Relaxed structures: CaIrAl4Si2

In CaIrAl4Si2, every Ca atom was replaced by Sr or Y. Each began in the structure of CaIrAl4Si2, and the atoms and the lattice relaxed within its symmetry.

CaIrAl4Si2 (P4/mmm), relaxed in r2SCAN-L (VASP):
{"group": "P4/mmm", "cell": {"a": 4.131, "c": 8.359}, "sites": [["Al", "4i", 0, 0.5, 0.3309], ["Ca", "1a", 0, 0, 0], ["Ir", "1b", 0, 0, 0.5], ["Si", "2h", 0.5, 0.5, 0.1405]]}

CaIrAl4Si2 (P4/mmm), relaxed in HISS+SOC (our DFT code):
{"group": "P4/mmm", "cell": {"a": 4.131, "c": 8.343}, "sites": [["Al", "4i", 0, 0.5, 0.3326], ["Ca", "1a", 0, 0, 0], ["Ir", "1b", 0, 0, 0.5], ["Si", "2h", 0.5, 0.5, 0.1403]]}

SrIrAl4Si2 (P4/mmm), relaxed in PBEsol (our DFT code):
{"group": "P4/mmm", "cell": {"a": 4.198, "c": 8.292}, "sites": [["Al", "4i", 0, 0.5, 0.3332], ["Ir", "1b", 0, 0, 0.5], ["Si", "2h", 0.5, 0.5, 0.1433], ["Sr", "1a", 0, 0, 0]]}

SrIrAl4Si2 (P4/mmm), relaxed in LDA (GPAW):
{"group": "P4/mmm", "cell": {"a": 4.17, "c": 8.234}, "sites": [["Al", "4i", 0, 0.5, 0.333], ["Ir", "1b", 0, 0, 0.5], ["Si", "2h", 0.5, 0.5, 0.1435], ["Sr", "1a", 0, 0, 0]]}

SrIrAl4Si2 (P4/mmm), relaxed in r2SCAN-L (VASP):
{"group": "P4/mmm", "cell": {"a": 4.207, "c": 8.309}, "sites": [["Al", "4i", 0, 0.5, 0.3333], ["Ir", "1b", 0, 0, 0.5], ["Si", "2h", 0.5, 0.5, 0.144], ["Sr", "1a", 0, 0, 0]]}

SrIrAl4Si2 (P4/mmm), relaxed in r2SCAN+SOC (our DFT code):
{"group": "P4/mmm", "cell": {"a": 4.218, "c": 8.312}, "sites": [["Al", "4i", 0, 0.5, 0.3345], ["Ir", "1b", 0, 0, 0.5], ["Si", "2h", 0.5, 0.5, 0.144], ["Sr", "1a", 0, 0, 0]]}

SrIrAl4Si2 (P4/mmm), relaxed in HSE06 (our DFT code):
{"group": "P4/mmm", "cell": {"a": 4.212, "c": 8.303}, "sites": [["Al", "4i", 0, 0.5, 0.334], ["Ir", "1b", 0, 0, 0.5], ["Si", "2h", 0.5, 0.5, 0.1433], ["Sr", "1a", 0, 0, 0]]}

SrIrAl4Si2 (P4/mmm), relaxed in HISS+SOC (our DFT code):
{"group": "P4/mmm", "cell": {"a": 4.2, "c": 8.278}, "sites": [["Al", "4i", 0, 0.5, 0.3342], ["Ir", "1b", 0, 0, 0.5], ["Si", "2h", 0.5, 0.5, 0.143], ["Sr", "1a", 0, 0, 0]]}

YIrAl4Si2 (P4/mmm), relaxed in LDA (GPAW):
{"group": "P4/mmm", "cell": {"a": 4.13, "c": 8.025}, "sites": [["Al", "4i", 0, 0.5, 0.3304], ["Ir", "1b", 0, 0, 0.5], ["Si", "2h", 0.5, 0.5, 0.1418], ["Y", "1a", 0, 0, 0]]}

YIrAl4Si2 (P4/mmm), relaxed in r2SCAN+SOC (our DFT code):
{"group": "P4/mmm", "cell": {"a": 4.17, "c": 8.125}, "sites": [["Al", "4i", 0, 0.5, 0.3328], ["Ir", "1b", 0, 0, 0.5], ["Si", "2h", 0.5, 0.5, 0.1415], ["Y", "1a", 0, 0, 0]]}

YIrAl4Si2 (P4/mmm), relaxed in HSE06 (our DFT code):
{"group": "P4/mmm", "cell": {"a": 4.171, "c": 8.11}, "sites": [["Al", "4i", 0, 0.5, 0.333], ["Ir", "1b", 0, 0, 0.5], ["Si", "2h", 0.5, 0.5, 0.1411], ["Y", "1a", 0, 0, 0]]}

YIrAl4Si2 (P4/mmm), relaxed in HISS+SOC (our DFT code):
{"group": "P4/mmm", "cell": {"a": 4.155, "c": 8.105}, "sites": [["Al", "4i", 0, 0.5, 0.3338], ["Ir", "1b", 0, 0, 0.5], ["Si", "2h", 0.5, 0.5, 0.1403], ["Y", "1a", 0, 0, 0]]}

SrIrAl4Si2 (P4/mmm), held on the lattice of CaIrAl4Si2, relaxed in r2SCAN (our DFT code):
{"group": "P4/mmm", "cell": {"a": 4.144, "c": 8.362}, "sites": [["Al", "4i", 0, 0.5, 0.3331], ["Ir", "1b", 0, 0, 0.5], ["Si", "2h", 0.5, 0.5, 0.143], ["Sr", "1a", 0, 0, 0]]}

SrIrAl4Si2 (P4/mmm), held on the lattice of CaIrAl4Si2, relaxed in PBEsol (our DFT code):
{"group": "P4/mmm", "cell": {"a": 4.127, "c": 8.358}, "sites": [["Al", "4i", 0, 0.5, 0.3322], ["Ir", "1b", 0, 0, 0.5], ["Si", "2h", 0.5, 0.5, 0.1421], ["Sr", "1a", 0, 0, 0]]}

SrIrAl4Si2 (P4/mmm), held on the lattice of CaIrAl4Si2, relaxed in LDA (GPAW):
{"group": "P4/mmm", "cell": {"a": 4.097, "c": 8.301}, "sites": [["Al", "4i", 0, 0.5, 0.3319], ["Ir", "1b", 0, 0, 0.5], ["Si", "2h", 0.5, 0.5, 0.1422], ["Sr", "1a", 0, 0, 0]]}

SrIrAl4Si2 (P4/mmm), held on the lattice of CaIrAl4Si2, relaxed in r2SCAN+SOC (our DFT code):
{"group": "P4/mmm", "cell": {"a": 4.144, "c": 8.358}, "sites": [["Al", "4i", 0, 0.5, 0.3333], ["Ir", "1b", 0, 0, 0.5], ["Si", "2h", 0.5, 0.5, 0.1431], ["Sr", "1a", 0, 0, 0]]}

SrIrAl4Si2 (P4/mmm), held on the lattice of CaIrAl4Si2, relaxed in HSE06 (our DFT code):
{"group": "P4/mmm", "cell": {"a": 4.138, "c": 8.373}, "sites": [["Al", "4i", 0, 0.5, 0.3327], ["Ir", "1b", 0, 0, 0.5], ["Si", "2h", 0.5, 0.5, 0.1423], ["Sr", "1a", 0, 0, 0]]}

SrIrAl4Si2 (P4/mmm), held on the lattice of CaIrAl4Si2, relaxed in HISS+SOC (our DFT code):
{"group": "P4/mmm", "cell": {"a": 4.131, "c": 8.341}, "sites": [["Al", "4i", 0, 0.5, 0.3331], ["Ir", "1b", 0, 0, 0.5], ["Si", "2h", 0.5, 0.5, 0.1421], ["Sr", "1a", 0, 0, 0]]}
